Monoclinic FrCsIn2S4 from first principles

FrCsIn2S4 was modelled from FrGaS2 (C2/c; itself a constructed crystal) by replacing Ga by In, then replacing 50% of the Fr by Cs in an ordered pattern.

Structure relaxed by r2SCAN in our DFT code. Also run on that structure: the hybrid HSE06 (our DFT code). Relaxed separately: PBEsol (our DFT code).

Computing times, on virtual CPUs of a shared AMD EPYC server
Method | k-points | One run
r2SCAN (our DFT code) | 4×4×4 | 90 s on 1 CPU
PBEsol (our DFT code) | 4×4×4 | 72 s on 1 CPU
r2SCAN+D3(BJ) (our DFT code) | 4×4×4 | 57 s on 1 CPU
TASK (VASP) | 4×4×4 | not given
HSE06 (our DFT code) | 2×2×2 | 49 s on 1 CPU
DD-RSH-CAM (VASP) | 2×2×2 | not given
One run is the wall time to compute the 8-atom cell from scratch, at fixed geometry with those k-points, plus any analysis of its bands, orbitals and charges, which differs between methods. One run of DD-RSH-CAM (VASP) leaves out the run for its permittivity.

The formation energy's elemental references include the S8 molecule.

Property | r2SCAN | HSE06 | PBEsol
Band gap (eV) | 2.89 | 3.41 | 2.34
Formation energy (eV/atom) | −1.147 | n/a | −0.933
Volume per atom (Å³) | 35.86 | n/a | 34.59
Harmonic-mean electron mass (m_e) | 0.329 | n/a | 0.301
Harmonic-mean hole mass (m_e) | 1.58 | n/a | 1.36

In r2SCAN the gap is nearly direct; the valence edge is mainly S p. TASK in the program VASP disagrees on the harmonic-mean electron mass, giving 0.522 m_e. The hybrid DD-RSH-CAM in the program VASP disagrees on the band gap, giving 4.53 eV.

At 0 K, r2SCAN finds a vibration that is very soft or unstable.

The crystal is monoclinic (C2). Its primitive cell in fractional coordinates:
a, b, c = 7.317, 7.317, 6.454 Å; α, β, γ = 104.03°, 104.03°, 112.64°
S 0.7941 0.5837 0.6157
S 0.2057 0.4163 0.3843
S 0.4163 0.2059 0.8843
S 0.5837 0.7943 0.1157
In 0.4907 0.5093 0.75
In 0.5092 0.4908 0.25
Cs 0.859 0.141 0.75
Fr 0.1411 0.8589 0.25

Fr has 6 S at 3.72 to 3.78 Å; Cs has 6 S at 3.72 to 3.78 Å.